Crystal record: MgCdZn4P4 (C2/m)

This crystal was built from MgZn2P2 (P-3m1; itself a constructed crystal) by replacing 50% of the Mg by Cd in an ordered pattern.

How was it computed?
r2SCAN: meta-GGA DFT (VASP), gave the structure
HSE06: hybrid DFT (VASP), at the r2SCAN geometry
PBEsol: plane-wave DFT (VASP), relaxed for itself

Computing times, on virtual CPUs of a shared Intel Xeon server
Method | k-points | One run
r2SCAN (VASP) | 8×8×8 | not given
r2SCAN (GPAW) | 8×8×8 | 23 min on 8 CPUs
PBEsol (VASP) | 8×8×8 | not given
Hartree-Fock (VASP) | 4×4×4 | not given
HSE06 (VASP) | 8×8×8 | not given
One run is the wall time to compute the 10-atom cell from scratch, at fixed geometry with those k-points, plus any analysis of its bands, orbitals and charges, which differs between methods. HSE06 (VASP) takes its exact exchange from every second k-point along each axis.

The HSE06 k-mesh misses a band edge, which was reached by a step of 0.12 eV along the r2SCAN bands. The formation energy's elemental references include orthorhombic P.

Where are the atoms?
The crystal is monoclinic (C2/m). Its primitive cell in POSCAR format:
MgCdZn4P4
1.0
-1.9715 3.4148 0
-5.9143 -3.4146 -0.009
1.9787 3.4189 6.5926
Cd Mg P Zn
1 1 4 4
Direct
0 0 0
0.5 0.5 0
0.1238 0.2123 0.7525
0.6246 0.7063 0.7509
0.8762 0.7877 0.2475
0.3754 0.2937 0.2491
0.3161 0.0167 0.3677
0.8151 0.519 0.3699
0.6839 0.9833 0.6323
0.1849 0.481 0.6301

What is known of its stability?
At 0 K, PBEsol finds no imaginary vibration at the zone centre. Its r2SCAN energy of mixing from MgZn2P2 and CdZn2P2 in the P-3m1 structure is +6 meV/atom.

What does the calculation predict?
Property | Method and value
Band gap (eV) | r2SCAN gives 0.24, HSE06 gives 0.60, PBEsol gives 0.00
Formation energy (eV/atom) | r2SCAN gives −0.326, PBEsol gives −0.233
Volume per atom (Å³) | r2SCAN gives 17.74, PBEsol gives 17.40
Bulk modulus (GPa) | PBEsol gives 81

Hartree-Fock typically makes a semiconductor's gap 5.9 eV too wide. Hartree-Fock in the program VASP disagrees on the band gap, giving 6.01 eV.